Relaxed surfaces of TiTa3O6 (R-3)

Miller indices refer to the conventional cell with roughly a = 7.9 Å, c = 14.3 Å. A slab's termination, or an adsorbate's site, needn't be the most stable one. Unless it was free, the lattice is the bulk crystal's, which may come from another functional.

A (10-11) slab (24 O, 12 Ta and 4 Ti atoms), relaxed in r2SCAN+rVV10:
40
Lattice="6.6107 0 0 -1.9193 6.3259 0 0 0 26.3496" pbc="T T F"
O 0.636 4.78 7.492
O 3.348 3.415 7.971
Ta 1.302 3.119 8.256
O -0.593 2.377 8.468
Ti 4.256 1.845 8.674
O 2.233 1.288 8.881
O 4.528 0.001 8.99
Ta 0.681 5.532 9.292
Ta 3.206 4.523 9.745
O -1.287 5.085 9.863
O 4.068 2.606 10.406
Ta -0.421 3.221 10.433
Ta 2.055 2.144 10.844
O 0.138 1.396 11.144
O 2.453 0.078 11.359
O 3.392 5.315 11.693
Ti -1.469 5.985 11.776
Ta 1.486 4.648 11.898
O -0.554 4.146 12.28
O 2.188 2.834 12.737
O 0.584 0.012 13.613
O 1.407 5.026 14.069
Ta -0.633 4.525 14.451
Ti 2.322 3.188 14.573
O 4.072 3.857 14.656
O 0.319 2.768 14.991
O 2.634 1.451 15.206
Ta 0.717 0.703 15.506
O 5.314 0.24 15.944
Ta 1.273 5.951 15.917
O 2.139 4.088 16.487
Ta 4.257 4.649 16.604
Ta 0.172 3.641 17.058
O 4.855 2.846 17.359
O 0.539 1.559 17.468
Ti 5.126 1.002 17.676
O 3.365 0.469 17.881
Ta -0.449 6.053 18.094
O 4.116 5.758 18.378
O 0.216 4.393 18.858

A (3-1-21) slab (60 O, 30 Ta and 10 Ti atoms), relaxed in r2SCAN+rVV10:
100
Lattice="6.6107 0 0 0.8528 15.3656 0 0 0 30.7354" pbc="T T F"
O 0.569 4.578 7.563
O 2.505 6.588 8.382
O 3.354 3.523 8.528
Ta 1.306 3.384 8.886
Ta 0.704 6.013 8.887
O 6.032 2.746 9.393
O 5.285 5.769 9.617
Ta 3.181 5.306 9.651
Ti 4.256 2.366 9.783
O 3.395 14.146 10.079
O 2.231 1.934 10.207
O 6.979 7.54 10.417
O 4.52 0.788 10.82
Ta 6.188 4.28 10.835
O 4.094 3.705 11.096
O 3.394 6.784 11.149
Ti 5.255 7.186 11.149
O 6.117 13.086 11.06
Ta 2.598 0.197 11.423
Ta 4.07 12.938 11.44
Ta 2.073 3.504 11.649
Ta 1.491 6.217 11.61
O 2.181 12.336 11.939
O 0.632 0.01 12.133
O 6.765 2.931 12.233
O 6.035 5.844 12.243
Ta 5.975 14.826 12.241
Ti 7.029 11.947 12.322
O 5.25 8.459 12.53
O 4.996 11.51 12.751
O 2.456 1.817 12.971
O 2.189 4.884 13.126
O 0.665 10.359 13.335
Ta 2.352 13.901 13.403
Ti 0.459 1.607 13.52
O 1.412 7.435 13.467
O 6.842 13.324 13.614
O 5.314 0.96 13.708
Ta 5.98 7.127 14.037
Ta 5.365 9.816 14.015
Ta 3.408 0.43 14.169
Ta 4.827 13.086 14.198
O 4.074 6.584 14.493
Ti 2.327 5.941 14.646
O 1.367 0.12 14.722
O 3.412 9.582 14.677
Ta 1.301 9.04 14.771
O 2.921 12.51 14.788
O 0.581 2.657 15.068
O 6.918 5.75 15.248
O 5.237 11.373 15.488
O 4.963 14.466 15.667
O 2.623 4.614 15.948
O 3.324 1.638 16.013
Ta 4.243 8.084 15.964
O 2.132 7.541 16.058
Ti 3.217 11.182 16.09
O 1.47 10.54 16.242
Ta 0.718 4.037 16.537
Ta 1.283 1.328 16.566
Ta 6.789 7.308 16.72
Ta 6.175 9.997 16.698
O 5.988 0.798 17.028
O 5.313 3.799 17.121
Ti 4.233 0.151 17.216
Ta 3.192 3.223 17.332
O 4.132 9.689 17.269
O 4.88 6.764 17.4
O 3.356 12.239 17.61
O 3.088 15.307 17.765
O 0.548 5.614 17.984
O 6.905 8.665 18.205
Ti 5.125 5.176 18.414
Ta 6.179 2.298 18.494
O 6.12 11.28 18.492
O 5.39 14.192 18.502
O 4.06 1.748 18.603
O 3.363 4.788 18.796
Ta 4.053 10.906 19.125
Ta 3.471 13.619 19.086
Ta 2.093 1.561 19.313
Ta 1.475 4.185 19.295
Ti 6.9 9.938 19.587
O 2.151 10.34 19.587
O 1.45 13.419 19.639
O 6.038 4.037 19.676
O 0.171 0.97 19.915
Ta 5.967 12.844 19.901
O 5.176 9.583 20.319
O 3.313 15.19 20.528
O 2.149 2.978 20.656
Ti 1.288 14.758 20.953
O 6.87 11.355 21.119
Ta 2.363 11.817 21.084
O 6.122 14.378 21.342
Ta 4.84 11.111 21.848
Ta 4.238 13.74 21.849
O 2.19 13.601 22.208
O 3.039 10.536 22.354
O 4.975 12.546 23.172

A (21-31) slab (60 O, 30 Ta and 10 Ti atoms), relaxed in r2SCAN+rVV10:
100
Lattice="6.6107 0 0 -0.8528 15.3656 0 0 0 30.2638" pbc="T T F"
O 1.629 9.969 7.489
O -0.305 12.111 7.785
Ta -0.174 10.201 8.221
O 6.104 8.127 8.785
O 4.415 10.059 8.979
O 2.487 12.551 9.142
Ta 2.312 10.431 9.224
Ta 0.437 12.482 9.522
Ti 4.389 8.029 9.592
O 2.528 8.417 9.781
O 6.306 4.138 10.038
O 4.359 6.262 10.177
O 5.168 12.787 10.286
Ta 0.626 8.666 10.478
Ta 4.527 4.323 10.795
Ta 5.319 10.731 10.771
Ti 3.392 12.919 10.792
O 5.17 8.675 11.208
O 3.228 11.114 11.284
O 4.215 2.328 11.364
O 1.361 13.09 11.392
O 2.503 4.238 11.517
O 0.553 6.696 11.496
Ta 0.401 4.636 11.789
Ta 1.208 11 11.849
Ta 5.126 6.673 12.131
Ti 2.446 2.268 12.179
O 0.6 2.607 12.361
O 1.315 9.078 12.452
O 3.642 13.817 12.472
O 2.471 0.483 12.72
O 5.906 11.221 12.657
O 3.218 6.963 12.789
Ta 5.313 2.884 13.06
Ta 3.377 4.968 13.349
Ti 1.46 7.401 13.264
Ta 1.742 13.932 13.329
O 1.284 5.364 13.725
O 3.231 2.906 13.784
O 1.614 11.857 13.837
O 6.047 7.29 13.88
O 5.239 0.923 14.044
O -0.213 13.809 14.027
Ta 5.938 5.224 14.382
Ti -0.401 11.725 14.431
Ta 4.286 14.241 14.369
Ta 3.199 0.895 14.698
O 4.463 12.214 14.903
O 6.034 3.288 15.011
O 1.753 7.924 15.053
O 4.005 5.424 15.211
O -0.276 10.059 15.253
O 1.295 1.133 15.361
Ta 2.559 12.452 15.566
Ti 6.159 1.622 15.833
Ta -0.18 8.124 15.882
Ta 0.619 14.472 15.895
O 0.519 12.424 16.22
O 5.118 14.904 16.237
O 4.144 1.491 16.427
O -0.289 6.057 16.384
O 4.474 7.984 16.539
O 2.527 10.441 16.48
Ta 2.381 8.379 16.914
Ta 3.164 14.78 16.935
Ti 4.298 5.947 16.999
Ta 0.445 10.464 17.203
O 2.54 6.385 17.475
O 3.287 12.864 17.544
O 6.463 2.126 17.607
O 4.443 4.269 17.812
O 1.263 14.896 17.792
O 5.157 10.74 17.902
Ta 0.631 6.674 18.133
Ti 3.311 11.079 18.084
Ta 4.55 2.347 18.414
Ta 5.357 8.712 18.475
O 3.255 9.109 18.747
O 5.205 6.651 18.768
O 4.397 0.257 18.872
O 1.543 11.019 18.9
O 2.53 2.234 18.98
O 0.588 4.672 19.056
Ti 2.366 0.428 19.472
Ta 0.439 2.617 19.492
Ta 1.231 9.024 19.469
Ta 5.132 4.681 19.786
O 0.589 0.56 19.977
O 1.399 7.085 20.087
O 6.063 9.209 20.226
O 3.23 4.93 20.483
Ta 5.321 0.865 20.742
Ti 1.369 5.318 20.672
Ta 3.446 2.917 21.04
O 3.271 0.796 21.121
O 1.343 3.288 21.285
O 6.264 5.221 21.479
Ta 5.932 3.146 22.043
O 6.063 1.237 22.478
O 4.128 3.378 22.775

A (11-20) slab (36 O, 18 Ta and 6 Ti atoms), relaxed in r2SCAN+rVV10:
60
Lattice="6.6107 0 0 -2.7721 9.9016 0 0 0 28.221" pbc="T T F"
O 4.394 5.846 7.587
O -0.281 3.697 7.86
Ta 4.528 4.119 8.501
O 0.574 6.622 8.783
Ta -1.474 6.658 9.169
O 2.504 4.175 9.271
Ta 0.4 4.602 9.413
O 4.196 2.254 9.587
O 3.256 7.151 9.827
Ti 1.479 7.411 10.284
Ti 2.475 2.404 10.39
O 0.613 2.796 10.48
Ta 3.41 5.297 10.831
O -0.552 7.724 10.816
Ta 5.323 3.225 11.08
O 1.318 5.79 11.223
O 2.467 0.826 11.396
O 1.725 8.697 11.679
O 3.257 3.427 11.789
Ta -0.705 5.831 11.803
O 4.001 6.247 12.528
Ta -0.179 9.034 12.479
O 5.246 1.579 12.563
O -0.586 4.124 12.884
Ta 3.204 1.727 13.196
O -2.133 9.091 13.184
Ta 2.366 9.591 13.406
O -0.303 7.156 13.504
O 1.299 2.138 13.776
Ti -0.45 2.713 14.09
Ti 4.289 7.189 14.131
O 2.54 7.764 14.445
O 4.142 2.745 14.717
Ta 1.473 0.31 14.815
O 5.971 0.811 15.037
Ta 0.635 8.174 15.025
O 4.424 5.777 15.337
Ta 4.018 0.868 15.743
O -0.163 3.654 15.693
O -1.408 8.323 15.659
Ta 4.543 4.07 16.418
O 0.581 6.475 16.432
O 2.114 1.205 16.542
O 1.371 9.075 16.825
O 2.521 4.111 16.998
Ta -1.484 6.677 17.141
O 4.391 2.177 17.405
Ta 0.429 4.605 17.39
O 3.225 7.106 17.741
Ti 1.363 7.498 17.831
Ti 2.36 2.491 17.937
O 0.582 2.75 18.394
O -0.358 7.648 18.635
Ta 3.439 5.299 18.808
O 1.335 5.726 18.95
Ta 5.313 3.244 19.052
O 3.264 3.28 19.438
Ta -0.689 5.783 19.72
O 4.119 6.205 20.361
O -0.555 4.055 20.634
